Relaxed structures from a DFT study of N on C's site at the 30° Shockley partial in C (Fd-3m)

They can include metastable forms and reference structures, such as a clean host or a free molecule. Learned potentials proposed many of the starting structures, and made any amorphous part.

The defect in the dipole's cell (C575N, charge -1), relaxed in r2SCAN:
576
Lattice="13.4648 -12.3769 0.6472 12.7765 12.3769 -0.4994 0 0 10.0687" pbc="T T T"
C 7.856 5.922 -0.176
C 10.813 3.853 -0.057
C 16.621 4.38 -0.077
C 12.256 5.909 -0.053
C 16.61 5.911 -0.087
C 9.327 6.434 -0.11
C 18.055 6.428 -0.13
C 9.34 7.988 -0.091
C 9.402 1.783 -0.024
C 13.776 1.8 0.011
C 10.848 2.31 -0.017
C 15.213 2.319 -0.012
C 15.181 3.859 -0.045
C 12.267 4.368 -0.045
C 13.711 6.421 -0.049
C 13.719 7.961 -0.034
C 10.816 8.489 -0.041
C 15.17 8.47 -0.044
C 10.855 10.031 0.01
C 15.193 10.009 -0.007
C 12.33 10.546 0.034
C 8.116 -0.293 0.133
C 12.399 -0.262 0.084
C 9.508 0.237 0.076
C 8.142 -1.855 0.206
C 18.381 -4.356 0.309
C 6.736 -3.944 0.311
C 6.735 -2.457 0.302
C 5.28 -4.431 0.372
C 19.855 -3.825 0.381
C 19.855 -2.248 0.367
C 3.851 -1.86 0.468
C 21.377 -1.766 0.61
C 3.885 -0.282 0.56
C 2.506 0.251 0.624
C 2.629 1.816 0.742
C 25.882 -0.263 0.765
C 24.465 0.264 0.802
C 4.13 2.318 0.805
C 21.513 -0.214 0.873
C 4.161 3.865 0.864
C 21.668 2.385 0.994
C 21.681 3.909 1.008
C 5.644 4.361 0.978
C 7.121 6.449 1.046
C 20.229 1.907 1.117
C 8.607 3.844 1.139
C 18.784 4.417 1.113
C 18.78 5.933 1.108
C 6.026 -0.437 1.202
C 7.182 1.746 1.155
C 8.638 2.296 1.187
C 17.371 2.342 1.208
C 13.002 3.854 1.224
C 17.348 3.879 1.173
C 10.07 4.367 1.179
C 14.449 4.37 1.214
C 10.062 5.915 1.168
C 14.437 5.908 1.205
C 11.526 6.425 1.2
C 15.884 6.421 1.185
C 11.538 7.969 1.218
C 15.888 7.954 1.194
C 13.001 8.479 1.235
C 14.574 -0.256 1.334
C 18.893 -0.205 1.321
C 11.657 0.251 1.333
C 16.002 0.267 1.309
C 11.593 1.795 1.266
C 15.945 1.811 1.251
C 13.036 2.313 1.258
C 13.037 10.022 1.278
C 14.494 10.537 1.28
C 11.751 -10.544 1.386
C 13.207 -10.029 1.387
C 13.239 -8.485 1.43
C 14.702 -7.974 1.447
C 13.234 -3.859 1.441
C 13.2 -2.318 1.407
C 10.288 -1.816 1.417
C 14.642 -1.8 1.399
C 10.227 -0.272 1.36
C 7.346 0.203 1.351
C 20.219 0.435 1.447
C 10.349 -7.962 1.471
C 10.353 -6.429 1.48
C 14.713 -6.43 1.465
C 11.8 -5.914 1.46
C 16.177 -5.917 1.497
C 11.788 -4.376 1.451
C 16.168 -4.369 1.486
C 8.886 -3.884 1.496
C 17.632 -3.845 1.527
C 8.861 -2.346 1.464
C 17.599 -2.297 1.48
C 19.057 -1.747 1.516
C 19.118 -6.449 1.62
C 7.455 -5.937 1.56
C 7.45 -4.418 1.556
C 6.009 -1.91 1.55
C 20.596 -4.361 1.688
C 4.557 -3.917 1.656
C 4.572 -2.393 1.672
C 22.079 -3.866 1.801
C 4.737 0.213 1.795
C 22.111 -2.319 1.862
C 23.614 -1.82 1.923
C 1.787 -0.271 1.864
C 0.372 0.258 1.9
C 23.743 -0.256 2.042
C 22.356 0.274 2.105
C 4.864 1.766 2.06
C 22.388 1.852 2.197
C 6.385 2.248 2.304
C 6.385 3.825 2.287
C 20.958 4.422 2.291
C 7.857 5.921 2.342
C 19.505 2.449 2.365
C 19.5 3.938 2.354
C 7.858 4.357 2.357
C 16.62 4.383 2.442
C 16.61 5.915 2.431
C 9.328 6.433 2.409
C 18.055 6.436 2.388
C 9.341 7.985 2.428
C 18.122 0.286 2.537
C 9.393 1.782 2.497
C 13.776 1.801 2.528
C 18.095 1.848 2.463
C 10.845 2.308 2.502
C 15.211 2.321 2.506
C 10.811 3.852 2.461
C 15.18 3.86 2.473
C 12.266 4.368 2.473
C 12.256 5.91 2.464
C 13.711 6.422 2.468
C 13.72 7.963 2.483
C 10.817 8.488 2.478
C 15.175 8.473 2.474
C 10.856 10.031 2.528
C 15.205 10.015 2.509
C 13.915 -10.551 2.631
C 12.403 -0.261 2.6
C 16.726 -0.241 2.589
C 9.469 0.24 2.607
C 13.833 0.257 2.58
C 12.328 10.545 2.553
C 11.049 -10.017 2.672
C 15.387 -10.035 2.656
C 11.07 -8.478 2.708
C 15.424 -8.492 2.706
C 12.521 -7.967 2.699
C 12.528 -6.427 2.714
C 13.982 -5.914 2.718
C 9.617 -4.388 2.742
C 13.971 -4.373 2.71
C 11.057 -3.866 2.71
C 15.425 -3.856 2.722
C 11.025 -2.326 2.678
C 15.388 -2.314 2.682
C 8.119 -1.836 2.728
C 12.46 -1.805 2.654
C 16.833 -1.786 2.689
C 8.025 -0.301 2.662
C 16.899 -7.987 2.756
C 8.183 -6.439 2.794
C 16.912 -6.434 2.775
C 9.628 -5.92 2.752
C 18.383 -5.922 2.841
C 18.382 -4.358 2.826
C 6.716 -3.9 2.833
C 6.701 -2.355 2.824
C 5.276 -4.419 2.892
C 19.858 -3.828 2.896
C 19.86 -2.259 2.878
C 3.886 -1.86 2.983
C 21.399 -1.777 3.112
C 3.99 -0.302 3.066
C 2.551 0.246 3.125
C 20.265 0.432 3.215
C 25.878 -0.263 3.287
C 21.588 -0.223 3.324
C 24.466 0.264 3.323
C 2.64 1.811 3.255
C 4.134 2.31 3.318
C 4.164 3.862 3.379
C 20.251 1.907 3.545
C 21.678 2.391 3.491
C 21.686 3.912 3.52
C 5.645 4.359 3.494
C 18.783 4.422 3.633
C 18.779 5.935 3.628
C 7.121 6.449 3.563
C 7.16 1.738 3.683
C 8.631 2.29 3.707
C 17.371 2.341 3.725
C 8.603 3.842 3.658
C 13.003 3.854 3.742
C 17.348 3.879 3.692
C 10.068 4.365 3.697
C 14.449 4.37 3.732
C 10.061 5.914 3.686
C 14.437 5.907 3.723
C 11.526 6.425 3.718
C 15.883 6.421 3.704
C 11.538 7.97 3.736
C 15.887 7.952 3.714
C 18.962 -0.2 3.773
C 11.661 0.252 3.843
C 15.993 0.265 3.83
C 11.595 1.796 3.782
C 15.944 1.812 3.77
C 13.036 2.313 3.775
C 13.001 8.48 3.753
C 13.036 10.023 3.794
C 14.495 10.537 3.794
C 11.752 -10.544 3.904
C 13.206 -10.027 3.906
C 13.239 -8.485 3.948
C 13.2 -2.318 3.925
C 10.29 -1.816 3.93
C 14.64 -1.8 3.918
C 10.234 -0.271 3.869
C 14.57 -0.255 3.855
C 7.27 0.201 3.937
C 10.352 -7.959 3.986
C 14.702 -7.973 3.965
C 10.355 -6.428 3.997
C 14.713 -6.428 3.983
C 11.801 -5.913 3.978
C 16.178 -5.916 4.014
C 11.789 -4.376 3.969
C 16.17 -4.367 4.003
C 8.887 -3.884 4.007
C 13.234 -3.859 3.959
C 17.635 -3.841 4.042
C 8.863 -2.346 3.976
C 17.606 -2.289 3.992
C 19.077 -1.737 4.021
C 19.119 -6.449 4.137
C 7.455 -5.937 4.069
C 7.451 -4.418 4.063
C 20.596 -4.361 4.206
C 4.553 -3.921 4.181
C 4.562 -2.401 4.209
C 5.983 -1.907 4.161
C 22.078 -3.864 4.319
C 22.11 -2.317 4.38
C 23.608 -1.816 4.442
C 1.794 -0.272 4.373
C 4.658 0.219 4.378
C 0.373 0.258 4.409
C 5.97 -0.434 4.526
C 23.716 -0.252 4.56
C 22.305 0.28 4.608
C 4.843 1.775 4.589
C 22.368 1.844 4.708
C 6.378 2.26 4.825
C 6.381 3.829 4.806
C 20.959 4.414 4.805
C 19.529 2.384 4.86
C 19.512 3.905 4.857
C 7.857 4.358 4.875
C 7.856 5.922 4.859
C 16.61 5.911 4.949
C 9.327 6.435 4.927
C 18.055 6.428 4.907
C 9.339 7.989 4.946
C 18.186 0.288 5.036
C 9.402 1.783 5.011
C 13.776 1.8 5.047
C 18.117 1.832 4.969
C 10.848 2.311 5.018
C 15.213 2.319 5.024
C 10.813 3.853 4.979
C 15.181 3.859 4.991
C 12.267 4.368 4.991
C 16.621 4.379 4.959
C 12.256 5.91 4.982
C 13.71 6.421 4.986
C 13.718 7.961 5.001
C 10.815 8.491 4.995
C 15.169 8.47 4.992
C 10.853 10.034 5.046
C 15.192 10.01 5.029
C 13.916 -10.551 5.146
C 12.399 -0.262 5.12
C 16.753 -0.239 5.088
C 9.508 0.237 5.111
C 13.832 0.256 5.1
C 12.327 10.547 5.071
C 11.039 -10.022 5.187
C 15.388 -10.037 5.171
C 11.066 -8.481 5.225
C 15.425 -8.493 5.222
C 12.519 -7.969 5.217
C 12.527 -6.428 5.232
C 13.982 -5.914 5.236
C 13.972 -4.372 5.227
C 11.055 -3.866 5.228
C 15.427 -3.854 5.239
C 11.023 -2.325 5.196
C 15.393 -2.311 5.198
C 8.142 -1.855 5.241
C 12.459 -1.805 5.173
C 16.842 -1.782 5.201
C 8.116 -0.293 5.168
C 16.9 -7.988 5.272
C 8.181 -6.439 5.31
C 16.912 -6.435 5.291
C 9.626 -5.92 5.269
C 9.615 -4.388 5.259
C 18.383 -4.356 5.341
C 6.736 -3.944 5.347
C 6.735 -2.457 5.338
C 18.383 -5.921 5.358
C 5.28 -4.432 5.41
C 19.857 -3.824 5.411
C 19.862 -2.248 5.391
C 3.851 -1.86 5.503
C 21.386 -1.768 5.63
C 3.885 -0.282 5.596
C 2.504 0.251 5.66
C 25.873 -0.263 5.805
C 21.528 -0.219 5.845
C 24.449 0.265 5.84
C 2.628 1.816 5.778
C 4.129 2.318 5.84
C 4.161 3.865 5.899
C 20.243 0.408 6.012
C 21.666 2.376 6.009
C 21.68 3.9 6.036
C 5.644 4.361 6.013
C 20.246 1.863 6.085
C 18.791 4.398 6.147
C 18.784 5.922 6.145
C 7.121 6.451 6.08
C 6.026 -0.437 6.237
C 7.182 1.746 6.19
C 8.638 2.296 6.222
C 17.383 2.333 6.237
C 8.607 3.845 6.174
C 17.355 3.87 6.207
C 10.07 4.367 6.214
C 14.45 4.369 6.249
C 10.061 5.916 6.204
C 14.438 5.907 6.24
C 11.526 6.426 6.235
C 15.885 6.42 6.22
C 15.889 7.953 6.23
C 18.965 -0.206 6.316
C 16.017 0.266 6.342
C 11.594 1.795 6.302
C 15.955 1.809 6.284
C 13.037 2.313 6.293
C 13.003 3.854 6.259
C 11.537 7.971 6.254
C 13 8.48 6.27
C 13.034 10.023 6.314
C 14.492 10.537 6.315
C 11.743 -10.545 6.421
C 13.203 -10.029 6.423
C 13.202 -2.318 6.442
C 14.646 -1.799 6.434
C 10.228 -0.272 6.395
C 14.583 -0.256 6.37
C 7.346 0.202 6.386
C 11.659 0.251 6.368
C 13.237 -8.486 6.465
C 10.347 -7.965 6.503
C 14.701 -7.974 6.482
C 10.352 -6.431 6.514
C 14.713 -6.429 6.5
C 11.8 -5.915 6.495
C 16.178 -5.916 6.531
C 11.789 -4.377 6.486
C 16.171 -4.367 6.52
C 8.886 -3.885 6.53
C 13.235 -3.859 6.476
C 8.861 -2.347 6.499
C 17.609 -2.29 6.508
C 10.288 -1.817 6.452
C 19.071 -1.738 6.537
C 7.456 -5.942 6.595
C 7.45 -4.421 6.591
C 17.635 -3.841 6.559
C 6.009 -1.91 6.585
C 19.118 -6.447 6.655
C 20.595 -4.357 6.722
C 4.557 -3.918 6.692
C 4.572 -2.394 6.707
C 22.075 -3.858 6.838
C 4.737 0.213 6.829
C 22.104 -2.305 6.895
C 1.783 -0.271 6.899
C 0.364 0.258 6.936
C 23.605 -1.813 6.963
C 23.711 -0.253 7.093
C 22.298 0.282 7.13
C 4.864 1.766 7.094
C 22.365 1.841 7.225
C 6.385 2.249 7.338
C 6.385 3.826 7.321
C 20.958 4.406 7.324
C 19.525 2.378 7.392
C 19.514 3.895 7.387
C 7.858 4.357 7.392
C 7.856 5.923 7.376
C 9.326 6.435 7.443
C 18.058 6.428 7.423
C 9.393 1.782 7.531
C 18.115 1.83 7.493
C 10.845 2.308 7.536
C 15.217 2.318 7.539
C 10.811 3.852 7.496
C 15.184 3.857 7.507
C 12.266 4.367 7.508
C 16.625 4.377 7.475
C 12.256 5.91 7.499
C 16.612 5.91 7.465
C 13.711 6.422 7.503
C 9.338 7.99 7.462
C 13.72 7.963 7.517
C 10.814 8.491 7.513
C 15.175 8.473 7.508
C 15.205 10.014 7.543
C 12.406 -0.261 7.636
C 16.763 -0.241 7.619
C 9.469 0.239 7.641
C 13.84 0.256 7.616
C 18.184 0.286 7.569
C 13.78 1.799 7.563
C 10.85 10.034 7.564
C 12.324 10.547 7.589
C 13.911 -10.551 7.666
C 11.035 -10.023 7.706
C 15.385 -10.035 7.69
C 11.063 -8.483 7.742
C 15.423 -8.492 7.741
C 12.517 -7.97 7.734
C 12.526 -6.429 7.749
C 13.972 -4.372 7.744
C 11.056 -3.867 7.744
C 11.026 -2.327 7.712
C 15.395 -2.311 7.716
C 12.462 -1.806 7.689
C 16.845 -1.782 7.72
C 8.025 -0.302 7.696
C 16.899 -7.987 7.79
C 8.182 -6.448 7.828
C 16.912 -6.433 7.809
C 9.626 -5.925 7.786
C 13.982 -5.914 7.753
C 9.617 -4.391 7.776
C 15.428 -3.854 7.756
C 8.119 -1.837 7.762
C 18.383 -5.92 7.875
C 5.277 -4.423 7.926
C 18.383 -4.354 7.859
C 6.717 -3.902 7.867
C 19.857 -3.823 7.931
C 6.702 -2.356 7.858
C 19.859 -2.249 7.91
C 3.885 -1.86 8.017
C 3.99 -0.302 8.099
C 21.371 -1.761 8.15
C 2.551 0.246 8.158
C 25.868 -0.262 8.326
C 2.64 1.811 8.288
C 21.512 -0.202 8.386
C 24.446 0.265 8.363
C 4.134 2.31 8.352
C 4.164 3.862 8.413
C 21.665 2.37 8.536
C 5.645 4.36 8.528
C 20.236 1.867 8.632
C 21.676 3.898 8.557
C 7.121 6.451 8.598
N 20.246 0.43 8.705
C 7.16 1.738 8.717
C 8.631 2.29 8.741
C 8.603 3.842 8.692
C 17.353 3.871 8.726
C 10.068 4.365 8.731
C 18.79 4.4 8.667
C 10.06 5.915 8.72
C 18.783 5.923 8.661
C 15.884 6.419 8.736
C 15.887 7.951 8.747
C 18.958 -0.19 8.848
C 11.595 1.795 8.816
C 15.953 1.808 8.804
C 13.038 2.313 8.808
C 17.38 2.334 8.758
C 13.004 3.854 8.775
C 14.45 4.369 8.765
C 14.437 5.906 8.756
C 11.526 6.425 8.751
C 11.537 7.97 8.769
C 13.002 8.48 8.786
C 13.037 10.023 8.827
C 14.496 10.537 8.828
C 11.741 -10.545 8.94
C 13.201 -10.028 8.94
C 10.234 -0.271 8.902
C 14.581 -0.256 8.889
C 11.662 0.251 8.876
C 16.013 0.265 8.863
C 13.236 -8.486 8.982
C 10.346 -7.968 9.022
C 14.701 -7.973 8.999
C 10.351 -6.433 9.032
C 14.713 -6.428 9.017
C 11.799 -5.916 9.012
C 16.178 -5.915 9.048
C 11.788 -4.377 9.003
C 16.171 -4.365 9.038
C 8.887 -3.886 9.041
C 13.235 -3.86 8.993
C 8.863 -2.347 9.01
C 13.201 -2.318 8.959
C 17.609 -2.285 9.028
C 10.29 -1.817 8.963
C 14.645 -1.799 8.951
C 7.27 0.201 8.97
C 7.456 -5.943 9.102
C 7.451 -4.421 9.096
C 17.638 -3.839 9.077
C 19.082 -1.734 9.064
C 19.118 -6.448 9.171
C 20.594 -4.357 9.24
C 4.553 -3.921 9.213
C 4.562 -2.401 9.242
C 5.983 -1.907 9.195
C 22.074 -3.858 9.354
C 22.1 -2.304 9.416
C 1.795 -0.272 9.405
C 4.659 0.219 9.412
C 0.375 0.258 9.441
C 23.602 -1.814 9.48
C 5.97 -0.434 9.559
C 23.703 -0.252 9.61
C 4.843 1.775 9.623
C 22.28 0.288 9.673
C 22.361 1.847 9.755
C 6.381 3.829 9.839
C 20.957 4.412 9.844
C 6.378 2.26 9.859
C 19.523 2.374 9.93
C 19.513 3.901 9.909
C 7.857 4.358 9.909
C 18.11 1.834 10.018
C 16.759 -0.242 10.137
C 13.833 0.256 10.132
C 18.188 0.292 10.097
C 13.916 -10.551 10.179
C 11.036 -10.022 10.227
C 15.388 -10.037 10.205
C 11.023 -2.326 10.229
C 15.392 -2.312 10.233
C 12.459 -1.805 10.206
C 16.842 -1.784 10.24
C 11.064 -8.482 10.261
C 15.425 -8.493 10.256
C 12.518 -7.969 10.251
C 16.9 -7.988 10.306
C 8.18 -6.44 10.345
C 12.527 -6.429 10.266
C 16.912 -6.435 10.325
C 9.625 -5.922 10.303
C 13.982 -5.915 10.27
C 9.614 -4.388 10.293
C 13.972 -4.372 10.261
C 11.055 -3.866 10.261
C 15.427 -3.855 10.273
C 18.383 -5.921 10.392
